Relaxed point defects in Sn5Ni5Na9O19 (P1)

Each is one defect in a periodic cell, named by the atoms that it adds and removes. Nearby atoms may have rearranged, and its site needn't be the most stable one. Unless it was free, the lattice is the bulk crystal's, which may come from another functional.

One Sn vacancy (Na18Ni10O38Sn9), relaxed in r2SCAN+U:
75
Lattice="0.1715 0.1555 -9.4994 0.1684 -9.505 -0.0065 -9.1758 -19.0009 -0.0007" pbc="T T T"
O -3.638 -12.854 -9.497
Ni 0.167 0.134 -9.487
O -5.081 -15.33 -9.445
Na -7.445 -16.171 -9.06
O -0.226 -7.528 -9.056
Sn -5.575 -13.327 -9.044
O -1.723 -9.871 -8.992
Na -3.95 -10.594 -8.771
O -7.407 -23.302 -8.523
O -6.013 -20.887 -8.486
Sn -2.184 -7.934 -8.537
Na -0.458 -5.2 -8.185
Sn -8.04 -21.353 -7.984
O -4.064 -17.848 -8.039
O -2.755 -5.946 -7.986
O -8.604 -19.377 -7.658
Na -6.389 -18.542 -7.735
Sn -4.586 -15.894 -7.47
O -0.791 -2.876 -7.513
Na -2.781 -13.121 -7.297
O -5.064 -13.879 -7.046
Ni -1.214 -10.39 -7.044
O -6.487 -16.325 -6.95
Ni -6.973 -23.892 -6.471
O -1.972 -8.461 -6.517
O -3.248 -10.796 -6.431
Na -5.451 -11.635 -6.253
O -7.515 -21.82 -6.052
Ni -3.754 -8.906 -6.01
O -8.938 -24.323 -5.945
Na -1.944 -6.182 -5.789
O -4.039 -16.523 -5.551
O -5.407 -18.87 -5.47
Ni -0.299 -3.37 -5.527
Na -7.94 -19.52 -5.368
Ni -6.088 -16.891 -5.014
O -2.197 -13.403 -4.953
O -0.751 -10.906 -5.018
Na -4.482 -14.186 -4.721
O -6.665 -14.922 -4.475
Sn -2.663 -11.403 -4.534
O -8.104 -17.421 -4.373
Na -1.025 -8.644 -4.389
Sn -8.444 -24.923 -4.072
O -4.671 -11.88 -4.021
O -3.237 -9.457 -3.947
Na -6.804 -22.164 -3.774
Sn -5.067 -19.435 -3.48
O -1.272 -6.416 -3.522
O 0.113 -3.98 -3.457
Na -3.358 -16.706 -3.225
O -7.069 -19.889 -3.06
O -5.639 -17.479 -2.982
Sn -1.878 -4.474 -2.944
Na -0.092 -1.707 -2.739
O -2.204 -11.97 -2.554
O -3.649 -14.454 -2.512
Sn -7.645 -17.948 -2.411
Na -5.853 -15.182 -2.252
O -8.006 -25.469 -2.04
Ni -4.261 -12.473 -1.973
O -0.224 -9.019 -1.882
Na -2.473 -9.738 -1.712
O -4.802 -10.473 -1.554
O -6.086 -22.467 -1.472
Ni -0.87 -6.998 -1.471
Na -8.317 -23.251 -1.242
Ni -6.609 -20.461 -0.99
O -2.839 -7.492 -0.957
O -1.383 -4.992 -1.017
Na -4.918 -17.731 -0.746
O -8.635 -20.858 -0.45
O -7.14 -18.47 -0.517
Ni -3.193 -14.996 -0.522
Na -1.604 -12.224 -0.222
